Relaxed structures: In(101) on Ti-ended Ti2AlN(0001) (211 MAX structure)

The metal film is strained to fit the substrate, and the learned potential PET-MAD placed it. DFT then relaxed the substrate's upper half and the film's two nearest planes, with the rest of the film rigid.

The strained film alone (28 In atoms), relaxed in r2SCAN+rVV10:
28
Lattice="8.9128 0 0 -4.4564 7.7187 0 0 0 32.7426" pbc="T T F"
In -0.644 3.412 19.131
In 7.703 0.172 19.177
In 5.139 2.425 19.201
In -3.181 5.72 19.229
In -0.007 6.775 19.238
In 1.997 1.317 19.26
In 2.533 4.655 19.262
In 5.808 0.448 21.82
In 3.278 2.652 21.84
In 6.437 3.753 21.828
In 0.672 4.826 21.828
In -1.842 7.067 21.85
In 0.044 1.566 21.866
In 3.899 5.977 21.86
In 3.898 0.799 24.364
In 7.081 1.901 24.364
In 1.351 3.004 24.364
In 4.535 4.107 24.364
In -1.195 5.209 24.364
In 1.988 6.312 24.364
In -3.742 7.415 24.364
In 7.656 0.242 27.064
In 1.926 1.345 27.064
In 5.109 2.447 27.064
In -0.62 3.55 27.064
In 2.563 4.653 27.064
In -3.167 5.755 27.064
In 0.016 6.858 27.064

The substrate's slab alone (18 Al, 18 N and 36 Ti atoms), relaxed in r2SCAN+rVV10:
72
Lattice="8.9128 0 0 -4.4564 7.7187 0 0 0 32.7426" pbc="T T F"
Al 0 1.715 5.5
Al 2.971 1.715 5.5
Al 5.942 1.715 5.5
Al -1.485 4.288 5.5
Al 1.486 4.288 5.5
Al 4.457 4.288 5.5
Al -2.971 6.861 5.5
Al 0 6.861 5.5
Al 2.971 6.861 5.5
Ti 1.486 0.858 7.725
Ti 4.456 0.858 7.725
Ti 7.427 0.858 7.725
Ti 0 3.43 7.725
Ti 2.971 3.43 7.725
Ti 5.942 3.43 7.725
Ti -1.485 6.003 7.725
Ti 1.486 6.003 7.725
Ti 4.456 6.003 7.725
N 0 0 8.906
N 2.971 0 8.906
N 5.942 0 8.906
N -1.485 2.573 8.906
N 1.486 2.573 8.906
N 4.457 2.573 8.906
N -2.971 5.145 8.906
N 0 5.145 8.906
N 2.971 5.145 8.906
Ti 0 1.715 10.068
Ti 2.971 1.715 10.068
Ti 5.942 1.715 10.068
Ti -1.485 4.288 10.068
Ti 1.486 4.288 10.068
Ti 4.456 4.288 10.068
Ti -2.971 6.861 10.068
Ti 0 6.861 10.068
Ti 2.971 6.861 10.068
Al 1.486 0.858 12.303
Al 4.456 0.858 12.303
Al 7.427 0.858 12.303
Al 0 3.431 12.303
Al 2.971 3.431 12.303
Al 5.942 3.431 12.303
Al -1.485 6.003 12.303
Al 1.486 6.003 12.303
Al 4.456 6.003 12.303
Ti -0.002 1.714 14.547
Ti 2.969 1.714 14.547
Ti 5.94 1.714 14.547
Ti -1.487 4.287 14.547
Ti 1.484 4.287 14.547
Ti 4.455 4.287 14.547
Ti -2.973 6.86 14.547
Ti -0.002 6.86 14.547
Ti 2.969 6.86 14.547
N 1.483 2.571 15.709
N 4.454 2.571 15.709
N 7.425 2.571 15.709
N -0.002 5.144 15.709
N 2.969 5.144 15.709
N 5.94 5.144 15.709
N -1.488 7.717 15.709
N 1.483 7.717 15.709
N 4.454 7.717 15.709
Ti 1.484 0.856 16.838
Ti 4.455 0.856 16.838
Ti 7.425 0.856 16.838
Ti -0.002 3.429 16.838
Ti 2.969 3.429 16.838
Ti 5.94 3.429 16.838
Ti -1.487 6.002 16.838
Ti 1.484 6.002 16.838
Ti 4.455 6.002 16.838

The strained film alone (28 In atoms), relaxed in r2SCAN+rVV10:
28
Lattice="8.9128 0 0 -4.4564 7.7187 0 0 0 32.7426" pbc="T T F"
In 1.693 0.53 19.344
In 4.876 1.633 19.344
In -0.853 2.736 19.344
In 2.33 3.838 19.344
In 5.513 4.941 19.344
In -0.217 6.044 19.344
In 2.966 7.146 19.344
In -0.217 0.909 21.959
In 2.966 2.012 21.96
In 6.149 3.115 21.96
In 0.419 4.217 21.96
In 3.602 5.32 21.96
In -2.127 6.423 21.96
In 1.056 7.525 21.96
In 3.581 0.23 24.469
In 6.764 1.332 24.469
In 1.034 2.435 24.469
In 4.217 3.538 24.469
In -1.512 4.64 24.469
In 1.671 5.743 24.469
In 4.854 6.846 24.469
In 1.609 0.776 27.168
In 4.792 1.878 27.168
In -0.938 2.981 27.168
In 2.246 4.084 27.168
In 5.429 5.186 27.168
In -0.301 6.289 27.168
In 2.882 7.392 27.168
